Relaxed surfaces of Ni2AlGa (Fm-3m)

Miller indices refer to the conventional cell with roughly a = 5.7 Å. A slab's termination, or an adsorbate's site, needn't be the most stable one. Unless it was free, the lattice is the bulk crystal's, which may come from another functional.

A (110) slab (4 Al, 4 Ga and 8 Ni atoms), relaxed in r2SCAN:
16
Lattice="4.0569 0 0 0 5.7373 0 0 0 20.0653" pbc="T T F"
Al 0 0 6.929
Ga 0 2.869 6.856
Ni 2.028 1.455 7.093
Ni 2.028 4.283 7.093
Ga 2.028 0 8.994
Al 2.028 2.869 9.012
Ni 0 1.442 9.056
Ni 0 4.295 9.056
Ni 2.028 1.427 11.009
Ni 2.028 4.311 11.009
Al 0 0 11.053
Ga 0 2.869 11.072
Ni 0 1.414 12.972
Ni 0 4.323 12.972
Al 2.028 2.869 13.137
Ga 2.028 0 13.21

A (110) slab with CO added as an adsorbate (8 Al, 1 C, 8 Ga, 16 Ni and 1 O atoms), relaxed in r2SCAN with the first 16 atoms held:
34
Lattice="4.0569 5.7373 0 -4.0569 5.7373 0 0 0 20.0653" pbc="T T F"
Ga 0 2.869 5.606
Ga 0 8.606 5.606
Al 0 0 5.679
Al 0 5.737 5.679
Ni -2.028 4.283 5.843
Ni 2.028 4.283 5.843
Ni -2.028 7.192 5.843
Ni 2.028 7.192 5.843
Ga -2.028 5.737 7.744
Ga 2.028 5.737 7.744
Ni 0 1.442 7.806
Al -2.028 2.869 7.762
Al 2.028 2.869 7.762
Ni 0 4.295 7.806
Ni 0 7.179 7.806
Ni 0 10.032 7.806
Ni -2.029 7.164 9.743
Ni 2.025 7.163 9.743
Ga -0.002 2.889 9.848
Ni -2.013 4.31 9.806
Ni 2.009 4.31 9.805
Al -0.002 5.712 9.84
Ga -0.002 8.614 9.803
Al -0.002 11.466 9.784
Ni -0.004 1.397 11.7
Ni -0.004 7.162 11.709
Ni -0.003 10.062 11.722
Ga -2.062 5.767 11.922
Ga 2.055 5.765 11.923
Al -1.989 8.575 11.86
Al 1.982 8.573 11.86
Ni -0.005 4.271 11.997
C -0.013 4.157 13.745
O -0.019 4.096 14.889

A (110) slab with CO added as an adsorbate (8 Al, 1 C, 8 Ga, 16 Ni and 1 O atoms), relaxed in r2SCAN with the first 16 atoms held:
34
Lattice="4.0569 5.7373 0 -4.0569 5.7373 0 0 0 20.0653" pbc="T T F"
Ga 0 2.869 5.606
Ga 0 8.606 5.606
Al 0 0 5.679
Al 0 5.737 5.679
Ni -2.028 4.283 5.843
Ni 2.028 4.283 5.843
Ni -2.028 7.192 5.843
Ni 2.028 7.192 5.843
Ga -2.028 5.737 7.744
Ga 2.028 5.737 7.744
Ni 0 1.442 7.806
Al -2.028 2.869 7.762
Al 2.028 2.869 7.762
Ni 0 4.295 7.806
Ni 0 7.179 7.806
Ni 0 10.032 7.806
Al 0 0.031 9.822
Ga 0 2.869 9.794
Ni -2.029 4.312 9.784
Ni 2.029 4.312 9.784
Al 0 5.707 9.822
Ni -2.028 7.162 9.784
Ni 2.028 7.162 9.784
Ga 0 8.606 9.813
Ni 0 7.072 11.733
Ni 0 10.14 11.733
Al -1.878 8.606 11.843
Al 1.878 8.606 11.843
Ni 0 1.593 11.882
Ni 0 4.144 11.882
Ga -2.028 5.737 11.979
Ga 2.028 5.737 11.979
C 0 2.869 13.289
O 0 2.869 14.461
